Relaxed point defects in TaRbW4S10 (Amm2)

Each is one defect in a periodic cell, named by the atoms that it adds and removes. Nearby atoms may have rearranged, and its site needn't be the most stable one. Unless it was free, the lattice is the bulk crystal's, which may come from another functional.

One Ta vacancy (Rb3S30Ta2W12, charge +1), relaxed in r2SCAN+rVV10:
47
Lattice="8.5352 0 5.5532 0 8.0093 8.3298 0 -8.0093 8.3298" pbc="T T T"
S 1.529 -0.012 1.927
S 1.554 -1.648 4.631
S 1.554 1.639 4.625
Rb 4.325 0.008 5.487
W -0.001 -3.22 5.559
W 0.002 3.214 5.559
S 1.562 -3.163 7.391
S 1.564 3.159 7.393
S 1.564 -0.006 7.457
S 6.974 -0.001 7.502
W 0.005 -4.763 8.262
W 8.529 -1.572 8.345
W 0.001 1.603 8.343
W 8.527 1.562 8.341
S 1.539 -4.867 10.134
S 6.975 -4.775 10.142
S 6.977 4.769 10.142
S 1.535 4.855 10.136
S 1.558 -1.659 10.182
S 6.976 -1.649 10.186
S 1.557 1.65 10.182
S 6.978 1.646 10.187
W -0.001 -3.268 11.083
Ta 0 -0.005 11.123
Rb 4.263 0.007 11.081
Ta 8.534 -0.003 11.126
S 7 -6.313 12.901
S 1.562 -3.247 12.913
S 6.972 -3.168 12.946
S 1.56 3.236 12.915
S 6.975 3.155 12.945
S 6.994 6.292 12.905
S 6.973 -0.004 13.014
S 1.536 -0.003 13.051
W 8.532 4.755 13.815
W 0.011 -1.701 13.895
W 8.534 -1.612 13.896
W 0.001 1.693 13.896
S 6.993 -4.862 15.687
S 1.548 -1.71 15.673
S 6.973 -1.656 15.737
S 6.975 1.646 15.736
S 1.556 1.717 15.674
S 6.991 4.853 15.687
W 8.532 3.259 16.638
Rb 4.213 0.009 16.664
S 7.007 -0.007 18.608

One interstitial Ta atom (Rb3S30Ta4W12, charge +1, atomic moments summing to 2.6 μB), loosely relaxed in r2SCAN+rVV10:
49
Lattice="8.5352 0 5.5532 0 8.0093 8.3298 0 -8.0093 8.3298" pbc="T T T"
S 1.589 -0.01 1.898
W 0.008 -1.615 2.762
W 0.054 1.633 2.771
S 1.575 -1.635 4.593
S 1.579 1.658 4.633
W 0.027 -3.228 5.534
Ta 0.018 0.006 5.55
Rb 4.296 0.075 5.509
W 0.009 3.242 5.556
S 1.645 -3.168 7.357
S 1.577 0.029 7.443
S 7.007 0.025 7.438
S 1.553 3.21 7.4
W 0.06 -4.78 8.331
Ta 3.142 -4.849 8.348
W 0.045 -1.615 8.32
S 1.558 1.664 10.147
S 7.006 1.657 10.145
S 1.668 -4.791 10.236
S 6.983 -4.794 10.17
S 1.605 -1.628 10.165
S 6.991 -1.642 10.161
S 1.551 4.807 10.159
S 6.997 4.823 10.157
W 0.041 -3.211 11.113
Ta 0.019 0.011 11.092
Rb 4.292 0.11 11.114
S 7.038 -6.346 12.938
S 1.584 3.215 12.913
S 6.971 3.205 12.937
S 6.989 6.383 12.933
S 1.581 -3.19 12.967
S 7.039 -3.208 12.951
S 1.577 0.005 12.984
S 6.998 -0.012 12.998
W 0.026 1.652 13.845
W 0.016 -1.61 13.867
W 8.53 1.633 13.872
W 8.524 4.783 13.883
S 7.043 -4.797 15.714
S 1.555 -1.67 15.709
S 7.028 -1.656 15.694
S 1.628 1.621 15.675
S 6.962 1.644 15.719
S 6.968 4.815 15.728
Ta 0.036 -0.003 16.664
W 8.533 3.232 16.656
Rb 4.318 -0.466 16.777
S 7.003 0.018 18.546

One interstitial Ta atom (Rb3S30Ta4W12, charge -1, atomic moments summing to 2.5 μB), loosely relaxed in r2SCAN+rVV10:
49
Lattice="8.5352 0 5.5532 0 8.0093 8.3298 0 -8.0093 8.3298" pbc="T T T"
S 1.593 -0.013 1.898
W 0.031 1.606 2.778
S 1.552 -1.66 4.59
S 1.573 1.636 4.632
Rb 4.29 0.002 5.501
Ta 0.009 -0.011 5.553
W 0.01 3.232 5.553
S 1.751 -3.103 7.305
S 1.576 0.02 7.441
S 6.993 0.015 7.422
S 1.557 3.201 7.397
W 0.044 -1.629 8.317
W 8.534 -1.62 8.305
W 0.002 4.782 8.33
W 0.083 -4.763 8.362
Ta 3.117 -4.64 8.395
S 6.955 -4.807 10.144
S 6.977 -1.651 10.153
S 1.596 -1.642 10.167
S 6.99 1.646 10.16
S 1.558 1.653 10.153
S 1.555 4.804 10.165
S 6.999 4.817 10.16
S 1.692 -4.837 10.265
W 8.524 -3.264 11.075
W 0.037 -3.229 11.111
Ta 0.012 0.002 11.101
Rb 4.28 0.01 11.093
S 1.585 3.208 12.916
S 6.977 3.205 12.938
S 7.001 6.385 12.935
S 7.046 -6.323 12.951
S 1.582 -3.197 12.961
S 7.039 -3.23 12.959
S 1.567 0.024 13.003
S 6.991 -0.022 13
W 0.001 1.682 13.849
W 0.021 -1.617 13.873
W 8.53 1.625 13.871
S 7.039 -4.81 15.714
S 1.569 -1.658 15.713
S 7.017 -1.665 15.699
S 6.962 1.637 15.714
S 1.706 1.651 15.736
S 6.969 4.81 15.714
Rb 4.315 -0.285 16.69
Ta 0.043 0.013 16.661
W 8.527 3.23 16.651
S 6.998 0.015 18.557

One interstitial Ta atom (Rb3S30Ta4W12, charge -3, atomic moments summing to 2.5 μB), loosely relaxed in r2SCAN+rVV10:
49
Lattice="8.5352 0 5.5532 0 8.0093 8.3298 0 -8.0093 8.3298" pbc="T T T"
S 1.602 -0.013 1.897
W 0.038 1.605 2.76
S 1.551 -1.659 4.596
S 1.565 1.633 4.635
Rb 4.286 0.014 5.501
Ta 0.003 -0.015 5.564
W 0.005 3.237 5.551
S 1.832 -3.102 7.31
S 6.984 0.017 7.43
S 1.555 3.205 7.394
S 1.566 0.005 7.457
Ta 0.037 -7.991 8.34
Ta 3.055 -4.745 8.348
W 0.015 -1.629 8.345
W 8.533 -1.615 8.307
W 0.107 -4.76 8.352
S 6.942 -4.793 10.143
S 1.599 -1.635 10.166
S 6.977 -1.649 10.159
S 6.992 1.647 10.152
S 1.562 1.655 10.159
S 1.555 4.806 10.169
S 6.988 4.817 10.155
S 1.8 -4.834 10.286
W 8.534 -3.277 11.075
W 0.01 -3.207 11.086
Ta 0.007 0.005 11.105
Rb 4.281 0.001 11.105
S 1.563 -3.191 12.941
S 1.603 3.205 12.925
S 6.969 3.205 12.938
S 6.992 6.39 12.944
S 7.052 -6.308 12.952
S 7.043 -3.235 12.958
S 1.561 0.021 13.001
S 6.978 -0.013 13.005
W 0.009 -1.617 13.877
W 8.529 1.63 13.874
W 8.53 4.781 13.889
S 7.045 -4.809 15.691
S 1.563 -1.658 15.718
S 6.995 -1.645 15.708
S 1.746 1.596 15.688
S 6.965 1.641 15.718
S 6.963 4.811 15.723
Rb 4.323 -0.24 16.694
W 8.528 3.232 16.668
S 6.982 0.013 18.56
W 8.528 1.69 19.385

One interstitial Ta atom (Rb3S30Ta4W12, charge +2, atomic moments summing to 2 μB), loosely relaxed in r2SCAN+rVV10:
49
Lattice="8.5352 0 5.5532 0 8.0093 8.3298 0 -8.0093 8.3298" pbc="T T T"
S 1.576 -0.023 1.902
W 0.039 1.61 2.769
S 1.567 -1.633 4.586
S 1.569 1.653 4.629
W 0.021 -3.226 5.526
Ta 0.01 0.004 5.548
Rb 4.295 0.097 5.498
W 0.01 3.241 5.554
S 1.637 -3.144 7.331
S 1.579 0.041 7.433
S 6.994 0.018 7.431
S 1.551 3.21 7.399
W 0.059 -4.771 8.326
W 0.057 -1.605 8.311
W 8.53 -1.621 8.312
Ta 3.126 -4.769 8.395
S 1.557 1.668 10.141
S 7.002 1.66 10.147
S 7.012 4.829 10.146
S 1.611 -4.824 10.21
S 6.987 -4.807 10.17
S 1.622 -1.624 10.151
S 6.98 -1.646 10.16
S 1.544 4.807 10.156
W 0.065 -3.204 11.102
Ta 0.031 0.008 11.092
Rb 4.294 0.141 11.113
S 7.049 -6.343 12.936
S 1.589 3.224 12.906
S 6.969 3.205 12.932
S 6.991 6.384 12.925
S 1.588 -3.192 12.97
S 7.038 -3.202 12.951
S 1.591 0.004 12.986
S 6.996 -0.014 13
W 0.026 -1.607 13.867
W 8.528 1.632 13.87
W 0.047 1.656 13.852
W 8.52 4.781 13.881
S 7.045 -4.793 15.718
S 1.556 -1.674 15.712
S 7.041 -1.657 15.694
S 1.644 1.627 15.702
S 6.963 1.637 15.721
S 6.961 4.805 15.724
Ta 0.037 -0.007 16.664
W 8.533 3.23 16.653
Rb 4.317 -0.58 16.874
S 7.022 0.025 18.55

One interstitial Ta atom (Rb3S30Ta4W12, charge -2, atomic moments summing to 3.2 μB), loosely relaxed in r2SCAN+rVV10:
49
Lattice="8.5352 0 5.5532 0 8.0093 8.3298 0 -8.0093 8.3298" pbc="T T T"
S 1.587 -0.013 1.899
W 0.017 1.594 2.774
S 1.558 -1.647 4.583
S 1.566 1.638 4.627
W 0.011 -3.25 5.523
Rb 4.29 0.015 5.482
Ta 0.008 -0.008 5.554
W 0.007 3.234 5.557
S 1.789 -3.054 7.283
S 1.582 0.025 7.436
S 6.97 0.006 7.432
S 1.557 3.207 7.398
Ta 0.025 -7.996 8.346
W 0.049 -1.62 8.308
W 8.53 -1.618 8.306
W 0.001 1.625 8.319
W 0.079 -4.751 8.378
Ta 3.049 -4.695 8.359
S 6.968 -4.801 10.152
S 6.979 -1.654 10.16
S 1.6 -1.646 10.165
S 6.984 1.647 10.165
S 1.567 1.651 10.155
S 1.553 4.804 10.166
S 6.996 4.816 10.16
S 1.716 -4.845 10.271
W 0.033 -3.237 11.108
Ta 0.021 -0.001 11.105
Rb 4.281 -0.006 11.095
S 1.593 3.206 12.917
S 6.973 3.203 12.944
S 6.991 6.385 12.937
S 7.047 -6.309 12.952
S 1.577 -3.199 12.96
S 7.047 -3.226 12.955
S 1.576 0.013 13.005
S 6.988 -0.017 13.002
W 0.009 1.671 13.846
W 0.018 -1.618 13.878
W 8.53 4.782 13.888
S 7.029 -4.814 15.715
S 1.561 -1.653 15.725
S 7.023 -1.663 15.699
S 1.712 1.607 15.72
S 6.975 1.63 15.717
S 6.964 4.803 15.721
Rb 4.33 -0.236 16.682
W 8.531 3.226 16.655
S 6.997 0.014 18.559

One interstitial Ta atom (Rb3S30Ta4W12, charge -4, atomic moments summing to 1.8 μB), relaxed in r2SCAN+rVV10:
49
Lattice="8.5352 0 5.5532 0 8.0093 8.3298 0 -8.0093 8.3298" pbc="T T T"
S 1.601 -0.01 1.907
W 0.018 1.578 2.784
S 1.539 -1.666 4.601
S 1.576 1.632 4.626
Rb 4.277 0.008 5.511
W 0.002 3.228 5.538
Ta -0.001 -0.004 5.556
S 1.873 -3.074 7.319
S 6.964 0.008 7.438
S 1.552 3.211 7.386
S 1.552 0.005 7.456
W 0.106 -4.709 8.287
Ta 3.05 -4.734 8.344
W 0.011 -1.657 8.341
W 8.527 -1.618 8.304
Ta 0.018 -7.983 8.367
S 6.945 -4.791 10.146
S 6.986 4.81 10.145
S 6.981 -1.659 10.168
S 1.607 -1.641 10.16
S 6.968 1.646 10.159
S 1.569 1.655 10.158
S 1.555 4.808 10.167
S 1.886 -4.837 10.301
W 8.533 -3.288 11.114
W 0.018 -3.209 11.076
Ta 0.01 0.004 11.096
Rb 4.281 -0.037 11.114
S 1.563 -3.192 12.934
S 1.611 3.205 12.93
S 6.967 3.209 12.933
S 6.987 6.395 12.943
S 7.048 -6.302 12.953
S 6.994 -3.218 12.951
S 1.558 0.019 12.999
S 6.984 -0.014 13.007
W 0.007 -1.62 13.875
W 8.527 1.641 13.879
W 8.526 4.784 13.889
S 7.076 -4.821 15.658
S 1.553 -1.645 15.725
S 6.994 -1.648 15.707
S 1.76 1.593 15.695
S 6.963 1.642 15.72
S 6.958 4.808 15.724
Rb 4.32 -0.227 16.702
W 8.53 3.234 16.664
S 6.985 0.013 18.557
W 8.532 1.69 19.389

One interstitial W atom (Rb3S30Ta3W13, charge +2, atomic moments summing to 1.6 μB), loosely relaxed in r2SCAN+rVV10:
49
Lattice="8.5352 0 5.5532 0 8.0093 8.3298 0 -8.0093 8.3298" pbc="T T T"
S 1.53 0.02 1.916
S 1.534 -1.609 4.622
S 1.532 1.682 4.625
Ta 8.519 0.025 5.571
Rb 4.241 0.082 5.554
S 1.548 -3.159 7.408
S 1.54 3.224 7.398
S 1.52 0.052 7.457
S 6.955 0.059 7.461
W 0.006 -4.749 8.348
W 8.527 1.665 8.33
W 8.488 -1.58 8.354
S 1.568 -4.774 10.181
S 6.975 -4.787 10.241
S 1.543 -1.597 10.177
S 6.93 -1.613 10.185
S 1.499 1.688 10.173
S 6.961 1.692 10.157
S 1.505 4.841 10.183
S 6.959 4.838 10.162
W 0.003 -3.198 11.122
W 8.512 -3.173 11.13
Ta 8.502 0.038 11.111
Rb 4.242 0.155 11.115
W 8.508 3.265 11.12
S 6.925 3.241 12.932
S 6.955 6.395 12.937
S 6.978 -6.331 12.978
S 1.543 -3.172 12.964
S 6.972 -3.169 12.984
S 1.536 0.025 13.001
S 6.952 0.032 13.011
S 1.531 3.236 12.97
W 8.521 -1.582 13.889
W 8.486 1.695 13.874
W 8.503 4.78 13.868
S 6.979 -4.768 15.731
S 1.511 -1.637 15.712
S 6.977 -1.638 15.72
S 1.565 1.66 15.743
S 6.881 1.687 15.734
S 6.901 4.902 15.673
Ta 8.492 0.03 16.679
W 8.517 3.264 16.682
W 5.571 3.372 16.698
Rb 4.221 -0.448 16.782
S 6.949 0.034 18.576
W 8.506 -1.592 19.424
W 8.524 1.631 19.457

One interstitial W atom (Rb3S30Ta3W13, charge -2, atomic moments summing to 2.9 μB), relaxed in r2SCAN+rVV10:
49
Lattice="8.5352 0 5.5532 0 8.0093 8.3298 0 -8.0093 8.3298" pbc="T T T"
S 1.596 -0.011 1.896
W 0.004 -1.618 2.756
W 0.041 1.611 2.775
S 1.559 -1.654 4.593
S 1.572 1.635 4.641
W 0.007 -3.258 5.527
Rb 4.291 0.003 5.516
Ta 0.008 -0.012 5.56
W 0.009 3.233 5.556
S 1.802 -3.102 7.289
S 6.996 0.017 7.434
S 1.56 3.203 7.397
S 1.57 0.003 7.453
Ta 0.035 -7.994 8.337
W 0.107 -4.77 8.349
W 2.943 -4.74 8.35
W 0.022 -1.631 8.337
W 0.002 4.782 8.333
S 6.964 -4.796 10.152
S 1.597 -1.641 10.167
S 6.981 -1.648 10.158
S 6.992 1.647 10.157
S 1.565 1.654 10.156
S 1.559 4.805 10.167
S 6.994 4.816 10.161
S 1.775 -4.834 10.311
W 0.019 -3.215 11.101
Ta 0.013 0.004 11.102
Rb 4.282 -0.003 11.092
S 1.588 3.202 12.925
S 6.977 3.204 12.943
S 6.996 6.385 12.941
S 7.045 -6.315 12.952
S 1.568 -3.194 12.954
S 7.049 -3.237 12.962
S 1.569 0.015 12.997
S 6.984 -0.016 13.004
W 0.014 -1.614 13.877
W 8.534 1.625 13.872
S 7.051 -4.809 15.695
S 1.569 -1.655 15.718
S 7.005 -1.654 15.709
S 1.706 1.604 15.677
S 6.974 1.641 15.715
S 6.973 4.812 15.719
Rb 4.326 -0.163 16.659
W 8.532 3.231 16.657
S 6.986 0.007 18.553
W 8.532 1.667 19.391

One interstitial W atom (Rb3S30Ta3W13, charge -4, atomic moments summing to 1.7 μB), loosely relaxed in r2SCAN+rVV10:
49
Lattice="8.5352 0 5.5532 0 8.0093 8.3298 0 -8.0093 8.3298" pbc="T T T"
S 1.63 -0.026 1.887
W 0.136 -1.87 2.711
W 0.001 1.564 2.752
S 1.525 -1.724 4.608
S 1.531 1.519 4.6
W 0.028 3.167 5.526
Rb 4.311 -0.288 5.727
S 4.983 -3.228 7.12
S 1.459 -3.222 7.339
S 1.638 3.106 7.315
S 7.086 -0.182 7.446
S 1.494 -0.082 7.389
W 0.03 1.61 8.281
W 0.168 4.728 8.293
Ta 0.075 7.938 8.32
W 6.381 -3.152 8.83
S 1.538 -4.84 10.147
S 1.532 -1.667 10.137
S 1.595 1.588 10.115
S 6.969 1.613 10.13
S 1.772 4.732 10.098
S 7 4.77 10.177
S 6.495 -4.858 10.365
S 6.271 -1.455 10.366
W 8.5 -3.364 10.906
Ta 8.427 -0.095 11.082
W 0.166 3.376 11.172
Rb 4.284 1.528 11.869
S 1.561 -3.258 12.894
S 6.979 -3.244 12.873
S 6.991 -6.463 12.953
S 1.561 -0.022 12.957
S 6.932 0.011 13.034
S 1.639 3.153 12.992
S 7.049 3.226 12.969
S 7.078 6.279 12.973
W 8.513 -4.831 13.867
W 0.046 -1.657 13.859
W 8.471 -1.632 13.882
S 6.958 -4.868 15.706
S 1.681 -1.658 15.654
S 6.923 -1.649 15.738
S 1.556 1.639 15.686
S 7.087 1.789 15.747
W 8.513 -3.257 16.631
Ta 8.528 -0.007 16.645
Rb 4.331 0.427 16.748
S 6.983 -0.043 18.555
W 8.528 1.605 19.404

One interstitial W atom (Rb3S30Ta3W13, charge +1, atomic moments summing to 4 μB), loosely relaxed in r2SCAN+rVV10:
49
Lattice="8.5352 0 5.5532 0 8.0093 8.3298 0 -8.0093 8.3298" pbc="T T T"
S 1.544 0.024 1.914
W 0.002 1.667 2.776
S 1.543 -1.609 4.621
S 1.544 1.691 4.626
Rb 4.248 0.086 5.538
S 1.564 -3.165 7.406
S 1.527 3.236 7.411
S 1.542 0.052 7.459
S 6.965 0.06 7.461
W 0.011 -4.747 8.349
W 0.001 -1.582 8.333
W 8.503 -1.572 8.35
S 1.573 -4.772 10.181
S 1.555 -1.599 10.18
S 6.951 -1.602 10.188
S 1.481 1.706 10.179
S 6.97 1.69 10.159
S 1.484 4.825 10.189
S 6.964 4.841 10.165
S 6.892 -4.764 10.303
W 0.008 -3.196 11.123
W 8.521 -3.172 11.136
Ta 8.52 0.041 11.113
Rb 4.239 0.136 11.094
W 8.512 3.268 11.12
S 1.502 3.238 12.944
S 6.932 3.236 12.936
S 6.951 6.409 12.936
S 6.977 -6.327 12.98
S 1.547 -3.168 12.97
S 6.98 -3.164 12.986
S 1.54 0.033 13.01
S 6.958 0.018 12.997
Ta 8.525 -7.98 13.898
W 8.491 1.669 13.867
W 8.488 4.805 13.877
S 6.987 -4.767 15.734
S 1.515 -1.638 15.719
S 6.986 -1.636 15.72
S 6.865 1.599 15.684
S 1.565 1.668 15.728
S 6.88 4.93 15.691
Ta 8.507 0.027 16.683
W 5.551 3.242 16.713
W 8.464 3.265 16.685
Rb 4.221 -0.368 16.756
S 6.952 0.036 18.572
W 8.51 -1.588 19.429
W 8.513 1.646 19.454

One interstitial W atom (Rb3S30Ta3W13, charge -1, atomic moments summing to 3.8 μB), loosely relaxed in r2SCAN+rVV10:
49
Lattice="8.5352 0 5.5532 0 8.0093 8.3298 0 -8.0093 8.3298" pbc="T T T"
S 1.579 -0.016 1.896
W 0.018 1.595 2.777
S 1.562 -1.642 4.585
S 1.568 1.638 4.625
W 0.018 -3.239 5.533
Rb 4.292 0.014 5.495
Ta 0.009 -0.005 5.554
W 0.01 3.231 5.555
S 1.751 -3.052 7.286
S 1.58 0.028 7.439
S 6.977 0.003 7.436
S 1.559 3.205 7.398
W 2.985 -4.713 8.339
W 0.047 -1.614 8.317
W 8.533 -1.623 8.31
W 0.004 1.626 8.321
W -0.001 4.779 8.334
W 0.086 -4.765 8.352
S 6.984 -4.803 10.166
S 6.982 -1.655 10.163
S 1.603 -1.641 10.165
S 6.986 1.649 10.165
S 1.57 1.656 10.156
S 1.557 4.805 10.167
S 7.004 4.817 10.156
S 1.69 -4.857 10.251
W 0.039 -3.226 11.101
Ta 0.026 0.002 11.105
Rb 4.285 0.011 11.092
W 0.001 3.229 11.105
S 1.589 3.206 12.925
S 6.979 3.202 12.943
S 6.99 6.372 12.932
S 7.043 -6.32 12.951
S 1.579 -3.2 12.958
S 7.05 -3.223 12.961
S 1.583 0.009 13.004
S 6.991 -0.014 13.005
W 0.022 -1.617 13.876
W 0.019 1.656 13.858
S 7.042 -4.809 15.708
S 1.565 -1.659 15.724
S 7.024 -1.659 15.705
S 1.685 1.593 15.721
S 6.981 1.635 15.72
S 6.971 4.802 15.722
Rb 4.33 -0.192 16.687
Ta 0.02 0 16.67
S 7.005 0.012 18.557

One interstitial W atom (Rb3S30Ta3W13, charge -3, atomic moments summing to 2.1 μB), relaxed in r2SCAN+rVV10:
49
Lattice="8.5352 0 5.5532 0 8.0093 8.3298 0 -8.0093 8.3298" pbc="T T T"
S 1.597 -0.003 1.905
W 0 -1.618 2.759
W 0.006 1.588 2.764
S 1.556 -1.655 4.599
S 1.562 1.635 4.613
W 0.012 -3.266 5.538
Rb 4.287 0.025 5.491
W 0.004 3.229 5.548
Ta 0.003 -0.009 5.558
S 1.819 -3.081 7.322
S 1.567 0.009 7.45
S 6.969 0.001 7.44
S 1.556 3.204 7.39
W 0.126 -4.767 8.328
W 2.926 -4.75 8.338
W 0.016 -1.618 8.348
Ta 0.014 -7.982 8.363
S 6.972 -4.798 10.158
S 6.983 -1.656 10.167
S 1.6 -1.639 10.163
S 6.979 1.645 10.159
S 1.569 1.653 10.156
S 1.558 4.808 10.167
S 6.989 4.809 10.159
S 1.846 -4.807 10.294
W 0.021 -3.204 11.089
Ta 0.013 0.004 11.101
Rb 4.282 -0.025 11.088
W 0.002 3.231 11.109
S 1.564 -3.193 12.947
S 1.601 3.201 12.933
S 6.974 3.203 12.939
S 6.991 6.386 12.945
S 7.046 -6.308 12.952
S 7.053 -3.235 12.967
S 1.568 0.008 12.995
S 6.977 -0.009 13.001
W 0.007 1.665 13.843
W 0.009 -1.616 13.874
W 8.532 1.628 13.874
W 8.531 4.778 13.888
S 7.062 -4.808 15.674
S 1.551 -1.645 15.728
S 6.998 -1.648 15.713
S 1.76 1.568 15.67
S 6.972 1.643 15.719
S 6.972 4.807 15.726
Rb 4.32 -0.171 16.683
S 6.987 0.009 18.557

One interstitial S atom (Rb3S31Ta3W12, charge +2), loosely relaxed in r2SCAN+rVV10:
49
Lattice="8.5352 0 5.5532 0 8.0093 8.3298 0 -8.0093 8.3298" pbc="T T T"
W 0.076 -1.784 2.844
W 0.079 1.783 2.842
S 1.574 -1.697 4.709
S 1.575 1.697 4.709
Ta 0.005 0 5.554
Rb 4.316 0.015 5.758
S 1.52 -3.162 7.408
S 1.52 3.157 7.409
S 1.501 -0.003 7.487
S 7.261 0 7.491
S 2.015 -7.024 10.091
S 2.002 7.015 10.078
S 6.893 -4.819 10.23
S 1.538 -4.548 10.178
S 1.453 -1.596 10.187
S 6.979 -1.646 10.159
S 1.45 1.594 10.187
S 6.98 1.647 10.157
S 1.537 4.543 10.181
S 6.893 4.817 10.228
Rb 4.218 0.011 11.038
W 8.489 -3.245 11.14
W 8.488 3.244 11.141
S 7.049 -6.426 13.045
S 1.489 -3.177 12.957
S 6.92 -3.213 12.96
S 1.481 -0.002 12.972
S 6.925 -0.002 12.965
S 1.489 3.174 12.957
S 6.921 3.212 12.961
S 7.05 6.425 13.047
W 8.519 -4.731 13.888
W 8.46 -1.618 13.884
W 8.459 1.616 13.884
W 8.521 4.729 13.888
S 1.587 -1.742 15.609
S 1.589 1.741 15.61
S 6.951 -4.801 15.732
S 6.875 -1.653 15.706
S 6.873 1.651 15.707
S 6.951 4.798 15.729
Rb 4.269 -0.002 16.191
W 8.436 -3.17 16.699
Ta 0.242 0.002 16.671
Ta 8.409 -0.001 16.675
W 8.432 3.169 16.7
S 6.869 -0.001 18.598
W 8.478 -1.612 19.431
W 8.479 1.611 19.431

One interstitial S atom (Rb3S31Ta3W12, charge -2), relaxed in r2SCAN+rVV10:
49
Lattice="8.5352 0 5.5532 0 8.0093 8.3298 0 -8.0093 8.3298" pbc="T T T"
S 1.614 -0.127 1.883
W 0.037 -1.741 2.767
W 0.007 1.465 2.76
S 1.588 -1.773 4.622
S 1.555 1.513 4.613
W 0.014 -3.351 5.566
Ta 0.001 -0.136 5.559
Rb 4.272 -0.097 5.577
S 1.535 -3.305 7.413
S 6.995 -0.152 7.449
S 1.564 3.055 7.392
S 1.538 -0.14 7.458
S 4.268 -1.703 8.221
Rb 4.279 -4.806 8.296
W 0.031 4.655 8.332
Ta 0.028 7.872 8.345
S 7.004 -1.784 10.15
S 1.533 -4.932 10.187
S 7.004 -4.939 10.188
S 1.527 -1.785 10.158
S 1.552 1.501 10.157
S 6.98 1.511 10.161
S 1.589 4.669 10.175
S 6.97 4.68 10.186
Rb 4.265 -0.211 10.962
W 0.023 3.095 11.113
W 8.533 3.099 11.112
S 6.989 -6.509 12.942
S 1.544 -3.332 12.941
S 6.962 -3.336 12.943
S 1.564 -0.142 12.984
S 6.945 -0.126 12.988
S 1.572 3.065 12.959
S 6.979 3.086 12.958
S 6.992 6.235 12.951
W 8.527 -4.913 13.881
W 0.002 -1.746 13.878
W 8.504 -1.744 13.884
W 0.012 1.476 13.878
W 8.518 1.489 13.871
S 6.971 -4.956 15.724
S 1.587 -1.769 15.713
S 6.927 -1.767 15.727
S 1.568 1.502 15.721
S 6.976 1.508 15.725
S 7.025 4.697 15.726
W 8.502 -3.345 16.664
Ta 8.516 -0.142 16.661
S 6.963 -0.131 18.55

One interstitial S atom (Rb3S31Ta3W12, charge +1, atomic moments summing to 0.7 μB), loosely relaxed in r2SCAN+rVV10:
49
Lattice="8.5352 0 5.5532 0 8.0093 8.3298 0 -8.0093 8.3298" pbc="T T T"
W 0.092 -1.755 2.79
W 0.097 1.756 2.791
S 1.566 -1.699 4.694
S 1.562 1.701 4.7
Ta 0.005 -0.001 5.549
Rb 4.29 0.015 5.683
S 1.509 -3.173 7.413
S 1.506 3.167 7.414
S 1.504 -0.003 7.482
S 7.229 0 7.491
S 6.995 -1.645 10.137
S 6.996 1.644 10.136
S 2.213 -7.018 10.208
S 6.893 -4.815 10.228
S 1.53 -4.561 10.174
S 1.455 -1.597 10.187
S 1.453 1.596 10.185
S 1.528 4.559 10.175
S 6.889 4.812 10.224
S 2.185 7.025 10.164
Rb 4.228 0.014 11.001
W 8.488 -3.245 11.139
W 8.483 3.245 11.141
S 7.012 -6.423 13.029
S 1.485 -3.174 12.967
S 6.917 -3.214 12.96
S 1.48 -0.003 12.991
S 6.921 -0.002 12.96
S 1.487 3.169 12.968
S 6.914 3.211 12.963
S 7.007 6.42 13.027
W 8.508 -4.745 13.908
W 8.46 -1.617 13.879
W 8.457 1.614 13.88
W 8.505 4.742 13.906
S 6.95 -4.806 15.746
S 1.544 -1.721 15.658
S 6.883 -1.652 15.711
S 1.548 1.711 15.666
S 6.881 1.652 15.713
S 6.948 4.803 15.745
Rb 4.247 0.002 16.074
W 8.44 -3.173 16.702
Ta 0.151 -0.007 16.688
Ta 8.415 -0.001 16.682
W 8.438 3.172 16.703
S 6.86 0 18.59
W 8.463 -1.613 19.439
W 8.467 1.61 19.442

One interstitial S atom (Rb3S31Ta3W12, charge -1, atomic moments summing to 0.6 μB), relaxed in r2SCAN+rVV10:
49
Lattice="8.5352 0 5.5532 0 8.0093 8.3298 0 -8.0093 8.3298" pbc="T T T"
S 1.603 -0.124 1.88
W 0.036 -1.741 2.767
W 0.007 1.477 2.766
S 1.58 -1.776 4.621
S 1.557 1.519 4.611
Rb 4.274 -0.062 5.497
W 0.009 -3.355 5.558
Ta 0.003 -0.132 5.555
S 1.523 -3.32 7.406
S 7.008 -0.139 7.439
S 1.565 3.06 7.392
S 1.537 -0.14 7.453
S 4.266 -1.677 8.231
Rb 4.272 -4.878 8.297
W 0.027 4.654 8.326
Ta 0.026 7.869 8.332
S 1.534 -4.93 10.186
S 7.002 -4.942 10.184
S 1.526 -1.785 10.169
S 7.004 -1.778 10.154
S 1.555 1.5 10.162
S 6.98 1.513 10.161
S 1.582 4.668 10.172
S 6.969 4.678 10.187
Rb 4.268 -0.165 11.06
W 0.018 3.09 11.109
W 8.533 3.097 11.114
S 6.99 -6.507 12.938
S 1.546 -3.332 12.945
S 6.967 -3.339 12.945
S 6.99 6.232 12.949
S 1.56 -0.141 12.991
S 6.962 -0.126 12.993
S 1.568 3.064 12.955
S 6.982 3.08 12.957
W 8.527 -4.92 13.885
W 0 -1.748 13.88
W 8.507 -1.749 13.888
W 0.009 1.477 13.873
W 8.529 1.49 13.874
S 6.971 -4.952 15.727
S 1.587 -1.773 15.712
S 6.935 -1.769 15.73
S 1.565 1.5 15.716
S 6.978 1.502 15.719
S 7.028 4.692 15.723
W 8.506 -3.35 16.67
Ta 8.519 -0.142 16.664
S 6.961 -0.133 18.55
